Relaxed structures: P4/nmm LaOF(100) on Ia-3 La2O3(110)

4 cells of LaOF(100) on 1 of La2O3(110), with [02-1] along [1-1-1]; the film is strained by −1.3% and −2.2% in the plane and +1.7% along its normal. The learned potential PET-MAD placed the film on the substrate, for up to three pairs of terminations. DFT then relaxed up to 6 Å on each side of the interface, with the rest of the substrate held and the rest of the film rigid, and the same atoms of each slab alone.

The interface (36 F, 76 La and 96 O atoms), relaxed in r2SCAN+rVV10:
208
Lattice="9.8162 0 0 -3.2721 9.2548 0 0 0 50.4" pbc="T T F"
O 5.573 0.933 6.938
La 1.867 5.608 6.887
O 5.866 8.563 6.984
La 4.71 3.201 7.127
O 4.21 5.542 7.07
La -1.835 7.83 7.095
O -0.43 5.976 7.178
La 7.859 1.274 7.29
O 2.182 3.456 7.291
O 6.941 3.511 7.385
O -0.828 9.176 8.603
La 4.751 7.072 8.685
O 2.235 6.875 8.768
O -0.577 2.401 8.913
La -1.573 4.601 8.908
O 7.155 6.83 9.008
La 1.604 9.248 8.959
La 1.767 2.192 9.221
O 4.268 2.349 9.24
O 7.274 0.117 9.255
O 7.106 3.474 10.831
O 4.337 5.976 10.821
La -1.453 7.955 10.799
O -0.543 5.659 10.941
La 8.341 1.429 10.996
La 1.822 6.041 10.998
O 0.886 0.883 11.148
O 2.224 3.686 11.07
O 0.866 8.359 11.133
La 4.739 3.617 11.206
La 7.994 4.759 12.75
O 4.167 9.246 12.678
O -2.488 7.166 12.767
O 4.056 2.019 12.888
La 1.636 2.314 12.978
La 4.908 6.941 12.978
O -0.784 2.609 13.068
O 2.488 6.716 13.189
La 1.822 9.123 13.206
O 5.649 4.636 13.278
La 8.367 1.025 14.753
O 2.377 3.726 14.824
O -0.895 5.52 14.839
O 1.041 0.953 14.914
La 4.722 3.207 14.982
La -1.823 7.834 14.982
O 0.551 8.241 15.05
O 5.993 1.169 15.139
O 5.503 7.937 15.124
La 1.45 5.916 15.21
O 5.76 4.558 16.685
O 8.775 2.271 16.775
La 1.45 2.446 16.757
O 2.721 7.071 16.896
La 4.908 0 16.985
La -1.636 4.627 16.985
O 3.823 2.184 17.075
La 5.095 6.809 17.214
O -2.231 6.984 17.196
O 0.784 4.697 17.286
O 1.041 1.318 18.846
La 5.095 3.339 18.761
O 0.551 8.085 18.832
O 5.993 1.014 18.921
La 8.367 1.421 18.989
La 1.822 6.048 18.989
O 7.439 3.735 19.132
O 4.167 5.529 19.147
O 5.503 8.302 19.057
La -1.823 8.23 19.218
O 0.891 4.636 20.682
La 4.706 0.133 20.768
O 4.04 2.54 20.76
O 7.343 6.642 20.912
La 1.627 2.324 20.963
La 4.921 6.935 21.018
O 2.504 7.251 21.084
O 9.027 2.092 21.189
La -1.436 4.495 21.21
O 2.362 0.015 21.318
La 1.849 5.689 22.781
O 5.59 0.894 22.862
O 5.677 8.332 22.869
La 4.694 3.218 22.966
O 4.323 5.593 22.96
La -1.817 7.808 23.034
O 2.195 3.33 23.096
O 7.077 3.617 23.067
La 7.947 1.242 23.18
O -0.53 5.765 23.171
O 2.24 6.866 24.843
O -0.854 9.182 24.783
O -0.622 2.398 24.89
La 8.139 4.593 24.938
La 4.765 7.077 24.895
La 4.909 0.012 25.089
La 1.765 2.125 25.102
O 4.218 2.413 25.147
O 7.138 6.73 25.084
O 7.294 0.048 25.17
O 7.237 3.535 26.907
O 4.173 5.751 26.909
La -1.587 8.134 26.944
O 0.864 1.085 27.044
La 8.28 1.295 26.96
F -0.655 5.643 26.994
La 1.797 6.009 27.043
F 2.29 3.537 27.065
O 0.799 8.133 27.056
La 4.913 3.522 27.158
F 5.696 8.13 27.172
F 5.723 1.148 27.255
F 7.381 6.867 29.045
La 1.469 2.09 29.12
F 4.008 2.304 29.123
O 8.935 2.278 29.076
La 8.049 4.433 29.083
F 0.801 4.607 29.138
O 5.685 4.575 29.147
La 4.817 6.771 29.089
O 2.458 6.889 29.07
La 1.48 9.072 29.138
O -0.873 9.173 29.128
F 4.069 9.22 29.154
O 0.778 1.127 31.17
F 5.671 1.126 31.181
La 8.241 1.265 31.16
F 2.422 3.416 31.184
O 7.351 3.448 31.161
La 4.983 3.59 31.192
F -0.86 5.732 31.157
O 4.071 5.772 31.169
La 1.72 5.879 31.168
O 0.808 8.05 31.179
F 5.711 8.034 31.153
La -1.56 8.194 31.161
La 1.5 2.117 33.234
F 4.062 2.275 33.236
O 8.956 2.256 33.234
La 8.044 4.431 33.234
F 0.79 4.589 33.236
O 5.684 4.569 33.234
La 4.772 6.744 33.234
O 2.411 6.883 33.234
F 7.334 6.903 33.236
La 1.5 9.058 33.234
O -0.861 9.197 33.234
F 4.062 9.216 33.236
O 0.795 1.131 35.298
F 5.688 1.111 35.3
La 8.251 1.27 35.299
F 2.416 3.424 35.3
O 7.339 3.445 35.298
La 4.979 3.583 35.299
F -0.857 5.738 35.3
O 4.067 5.759 35.298
La 1.707 5.897 35.299
O 0.795 8.072 35.298
F 5.688 8.052 35.3
La -1.566 8.211 35.299
La 1.5 2.117 37.362
F 4.062 2.275 37.364
O 8.956 2.256 37.362
La 8.044 4.431 37.362
F 0.79 4.589 37.364
O 5.684 4.569 37.362
La 4.772 6.744 37.362
O 2.411 6.883 37.362
F 7.334 6.903 37.364
La 1.5 9.058 37.362
O -0.861 9.197 37.362
F 4.062 9.216 37.364
O 0.803 1.135 39.433
F 5.69 1.107 39.434
La 8.258 1.27 39.402
F 2.418 3.42 39.434
O 7.347 3.449 39.433
La 4.986 3.583 39.402
F -0.854 5.734 39.434
O 4.075 5.763 39.433
La 1.714 5.897 39.402
F 5.69 8.048 39.434
O 0.803 8.076 39.433
La -1.558 8.211 39.402
O 8.928 2.217 41.512
F 4.053 2.262 41.488
O 5.656 4.531 41.512
F 0.781 4.576 41.488
O 2.384 6.845 41.512
F 7.325 6.889 41.488
O -0.888 9.158 41.512
F 4.053 9.203 41.488
La 1.485 2.1 41.566
La 8.029 4.414 41.566
La 4.757 6.727 41.566
La 1.484 9.041 41.566
O 0.728 1.028 43.542
F 5.686 1.1 43.467
La 8.234 1.238 43.46
O 7.272 3.341 43.542
F 2.414 3.414 43.467
La 4.962 3.551 43.46
F -0.858 5.727 43.467
O 4 5.655 43.542
La 1.69 5.865 43.46
O 0.728 7.969 43.542
F 5.686 8.041 43.467
La -1.583 8.179 43.46

The strained slab of P4/nmm LaOF(100) alone (36 F, 36 La and 36 O atoms), relaxed in r2SCAN+rVV10:
108
Lattice="9.8162 0 0 -3.2721 9.2548 0 0 0 30.24" pbc="T T F"
O 0.717 1.009 6.901
O 7.261 3.323 6.901
O 3.989 5.636 6.901
O 0.717 7.95 6.901
F 5.689 1.099 6.952
La 8.233 1.226 7.008
F 2.417 3.413 6.952
La 4.961 3.54 7.008
F -0.855 5.727 6.952
La 1.689 5.854 7.008
F 5.689 8.04 6.952
La -1.583 8.167 7.008
La 1.484 2.093 8.858
O 8.931 2.213 8.925
F 4.05 2.252 8.948
La 8.028 4.407 8.858
O 5.659 4.527 8.925
F 0.778 4.565 8.948
La 4.756 6.721 8.858
O 2.386 6.84 8.925
F 7.322 6.879 8.948
La 1.484 9.034 8.858
O -0.886 9.154 8.925
F 4.05 9.193 8.948
O 0.793 1.116 10.992
F 5.686 1.094 10.994
La 8.247 1.245 11.02
F 2.413 3.408 10.994
O 7.337 3.43 10.992
La 4.975 3.559 11.02
F -0.859 5.721 10.994
O 4.065 5.743 10.992
La 1.702 5.873 11.02
F 5.686 8.035 10.994
O 0.793 8.057 10.992
La -1.57 8.187 11.02
La 1.494 2.104 13.059
O 8.95 2.243 13.059
F 4.056 2.262 13.06
La 8.039 4.418 13.059
F 0.784 4.576 13.06
O 5.678 4.556 13.059
La 4.766 6.731 13.059
O 2.406 6.87 13.059
F 7.328 6.89 13.06
La 1.494 9.045 13.059
O -0.866 9.184 13.059
F 4.056 9.203 13.06
O 0.79 1.118 15.122
F 5.682 1.097 15.124
La 8.245 1.257 15.123
F 2.41 3.411 15.124
O 7.334 3.432 15.122
La 4.973 3.57 15.123
F -0.862 5.725 15.124
O 4.062 5.746 15.122
La 1.701 5.884 15.123
F 5.682 8.039 15.124
O 0.79 8.059 15.122
La -1.571 8.198 15.123
La 1.494 2.104 17.187
O 8.95 2.243 17.187
F 4.056 2.262 17.188
La 8.039 4.418 17.187
F 0.784 4.576 17.188
O 5.678 4.556 17.187
La 4.766 6.731 17.187
O 2.406 6.87 17.187
F 7.328 6.89 17.188
La 1.494 9.045 17.187
O -0.866 9.184 17.187
F 4.056 9.203 17.188
La 8.253 1.257 19.227
La 4.981 3.571 19.227
La 1.709 5.884 19.227
La -1.563 8.198 19.227
O 0.798 1.122 19.257
F 5.685 1.094 19.259
F 2.413 3.407 19.259
O 7.342 3.436 19.257
F -0.859 5.721 19.259
O 4.07 5.75 19.257
F 5.685 8.035 19.259
O 0.798 8.063 19.257
F 4.048 2.249 21.313
O 8.923 2.204 21.337
O 5.651 4.518 21.337
F 0.776 4.563 21.313
O 2.379 6.832 21.337
F 7.32 6.877 21.313
O -0.893 9.145 21.337
F 4.048 9.19 21.313
La 1.479 2.087 21.391
La 8.023 4.401 21.391
La 4.751 6.714 21.391
La 1.479 9.028 21.391
F 5.68 1.087 23.292
La 8.228 1.225 23.285
F 2.408 3.401 23.292
La 4.956 3.538 23.285
F -0.864 5.714 23.292
La 1.684 5.852 23.285
F 5.68 8.028 23.292
La -1.588 8.166 23.285
O 0.722 1.015 23.367
O 7.267 3.329 23.367
O 3.994 5.642 23.367
O 0.722 7.956 23.367
